Relaxed structures from a DFT study of these cases:
- I in place of one Al atom 2.9 Å below the Al-terminated NiAl(100) surface
- I in place of one Al atom 5.7 Å below the Al-terminated NiAl(100) surface

They can include metastable forms, forms that only their symmetry keeps from distorting, and reference structures, such as a clean host or a free molecule. Many lattices were held, and may come from another functional. Learned potentials proposed many of the starting structures, and made any amorphous part.

A slab (39 Al, 1 I and 32 Ni atoms), relaxed in rev-vdW-DF2 with the first 24 atoms held:
72
Lattice="8.1419 0 0 0 8.1419 0 0 0 25" pbc="T T F"
Al 2.035 0 5.5
Al 6.106 0 5.5
Al 0 2.035 5.5
Al 4.071 2.035 5.5
Al 2.035 4.071 5.5
Al 6.106 4.071 5.5
Al 0 6.106 5.5
Al 4.071 6.106 5.5
Ni 0 0 6.939
Ni 4.071 0 6.939
Ni 2.035 2.035 6.939
Ni 6.106 2.035 6.939
Ni 0 4.071 6.939
Ni 4.071 4.071 6.939
Ni 2.035 6.106 6.939
Ni 6.106 6.106 6.939
Al 2.035 0 8.379
Al 6.106 0 8.379
Al 0 2.035 8.379
Al 4.071 2.035 8.379
Al 2.035 4.071 8.379
Al 6.106 4.071 8.379
Al 0 6.106 8.379
Al 4.071 6.106 8.379
Ni 2.033 2.031 9.837
Ni 6.109 2.036 9.847
Ni 0.002 4.076 9.835
Ni 4.068 4.076 9.83
Ni 2.034 6.107 9.841
Ni 6.109 6.112 9.831
Ni 0.002 8.136 9.834
Ni 4.069 8.135 9.834
Al 6.107 0 11.269
Al 0.001 2.034 11.266
Al 4.07 2.031 11.261
Al 2.031 4.073 11.265
Al 6.109 4.083 11.26
Al 0.004 6.107 11.276
Al 4.07 6.108 11.27
Al 2.034 8.13 11.269
Ni 4.072 0 12.711
Ni 2.039 2.027 12.672
Ni 6.105 2.051 12.67
Ni 4.069 4.066 12.668
Ni 8.138 4.076 12.697
Ni 2.032 6.092 12.739
Ni 6.116 6.117 12.698
Ni 8.139 8.135 12.706
Al 2.026 0 14.13
Al 6.109 0.012 14.141
Al 0.01 2.035 14.145
Al 4.062 2.048 14.14
Al 2.039 4.032 14.135
Al 6.095 4.095 14.133
Al 4.097 6.09 14.141
Al 8.129 6.106 14.225
Ni 2.081 6.088 15.549
Ni 0.004 0.005 15.634
Ni 6.112 2.083 15.555
Ni 8.128 4.06 15.604
Ni 4.039 8.11 15.616
Ni 2.031 1.973 15.687
Ni 4.068 4.09 15.691
Ni 6.098 6.134 15.669
Al 4.1 2.018 16.947
Al 1.977 4.083 16.926
Al 6.122 0.04 16.951
Al 8.111 2.042 16.996
Al 6.146 4.102 16.976
Al 4.075 6.117 17.026
Al 1.982 8.053 16.991
I 2.834 7.031 19.416

A slab (39 Al, 1 I and 32 Ni atoms), relaxed in rev-vdW-DF2 with the first 24 atoms held:
72
Lattice="8.1419 0 0 0 8.1419 0 0 0 25" pbc="T T F"
Al 2.035 0 5.5
Al 6.106 0 5.5
Al 0 2.035 5.5
Al 4.071 2.035 5.5
Al 2.035 4.071 5.5
Al 6.106 4.071 5.5
Al 0 6.106 5.5
Al 4.071 6.106 5.5
Ni 0 0 6.939
Ni 4.071 0 6.939
Ni 2.035 2.035 6.939
Ni 6.106 2.035 6.939
Ni 0 4.071 6.939
Ni 4.071 4.071 6.939
Ni 2.035 6.106 6.939
Ni 6.106 6.106 6.939
Al 2.035 0 8.379
Al 6.106 0 8.379
Al 0 2.035 8.379
Al 4.071 2.035 8.379
Al 2.035 4.071 8.379
Al 6.106 4.071 8.379
Al 0 6.106 8.379
Al 4.071 6.106 8.379
Ni 2.046 2.035 9.835
Ni 6.097 2.035 9.835
Ni 0 4.08 9.835
Ni 4.071 4.081 9.841
Ni 2.045 6.107 9.841
Ni 6.097 6.107 9.841
Ni 0 8.132 9.835
Ni 4.071 8.132 9.841
Al 0 2.034 11.179
Al 4.071 2.035 11.245
Al 0 6.106 11.245
Al 2.043 4.077 11.268
Al 6.099 4.078 11.268
Al 4.071 6.107 11.287
Al 2.042 8.135 11.269
Al 6.1 8.135 11.269
Ni 4.072 0.005 12.716
Ni 2.123 2.036 12.659
Ni 6.02 2.036 12.659
Ni 4.071 4.067 12.715
Ni 0 4.156 12.655
Ni 2.031 6.105 12.715
Ni 6.111 6.106 12.715
Ni 0.001 8.053 12.663
I 0 2.036 14.149
Al 4.071 2.036 14.223
Al 2.095 4.131 14.214
Al 6.047 4.132 14.215
Al 0 6.099 14.225
Al 4.072 6.107 14.194
Al 2.097 8.079 14.216
Al 6.048 8.081 14.214
Ni 4.069 4.082 15.697
Ni 2.046 6.103 15.701
Ni 6.098 6.108 15.7
Ni 4.074 8.135 15.701
Ni 2.173 2.034 15.88
Ni 5.969 2.042 15.881
Ni 8.139 4.202 15.894
Ni 0.006 7.998 15.871
Al 0 2.028 17.109
Al 2.074 4.105 17.12
Al 6.064 4.11 17.122
Al 4.072 6.109 17.102
Al 2.074 8.104 17.119
Al 6.077 8.109 17.114
Al 4.071 2.035 17.247
Al 0.002 6.106 17.248

A slab (39 Al, 1 I and 32 Ni atoms), relaxed in rev-vdW-DF2 with the first 24 atoms held:
72
Lattice="8.1419 0 0 0 8.1419 0 0 0 25" pbc="T T F"
Al 2.035 0 5.5
Al 6.106 0 5.5
Al 0 2.035 5.5
Al 4.071 2.035 5.5
Al 2.035 4.071 5.5
Al 6.106 4.071 5.5
Al 0 6.106 5.5
Al 4.071 6.106 5.5
Ni 0 0 6.939
Ni 4.071 0 6.939
Ni 2.035 2.035 6.939
Ni 6.106 2.035 6.939
Ni 0 4.071 6.939
Ni 4.071 4.071 6.939
Ni 2.035 6.106 6.939
Ni 6.106 6.106 6.939
Al 2.035 0 8.379
Al 6.106 0 8.379
Al 0 2.035 8.379
Al 4.071 2.035 8.379
Al 2.035 4.071 8.379
Al 6.106 4.071 8.379
Al 0 6.106 8.379
Al 4.071 6.106 8.379
Ni 0.099 0 9.81
Ni 3.972 0 9.81
Ni 6.107 2.134 9.811
Ni 6.106 6.008 9.811
Ni 2.036 2.045 9.861
Ni 0.01 4.071 9.862
Ni 4.061 4.071 9.862
Ni 2.035 6.097 9.861
Al 0.064 2.097 11.345
Al 4.007 2.097 11.345
Al 2.036 4.071 11.344
Al 0.063 6.045 11.345
Al 4.007 6.045 11.344
Al 2.036 0 11.351
I 6.107 0 11.367
Al 6.107 4.071 11.351
Ni 2.036 2.043 12.829
Ni 0.008 4.071 12.828
Ni 4.063 4.071 12.828
Ni 2.036 6.099 12.829
Ni 0.098 0 12.9
Ni 3.974 0 12.9
Ni 6.107 2.133 12.9
Ni 6.107 6.01 12.9
Al 2.036 0.001 14.325
Al 0.008 2.043 14.302
Al 4.064 2.043 14.302
Al 2.036 4.072 14.29
Al 6.107 4.072 14.325
Al 0.008 6.1 14.302
Al 4.064 6.1 14.302
Al 6.107 0.001 14.381
Ni 0.005 0 15.806
Ni 4.068 0.001 15.805
Ni 2.036 2.043 15.808
Ni 6.107 2.041 15.805
Ni 0.007 4.071 15.807
Ni 4.065 4.072 15.807
Ni 2.036 6.101 15.807
Ni 6.107 6.103 15.805
Al 2.037 0.001 17.172
Al 6.107 0.001 17.213
Al 4.074 2.034 17.175
Al 8.14 2.033 17.175
Al 2.036 4.072 17.173
Al 6.107 4.072 17.172
Al 4.074 6.11 17.175
Al 8.14 6.109 17.175
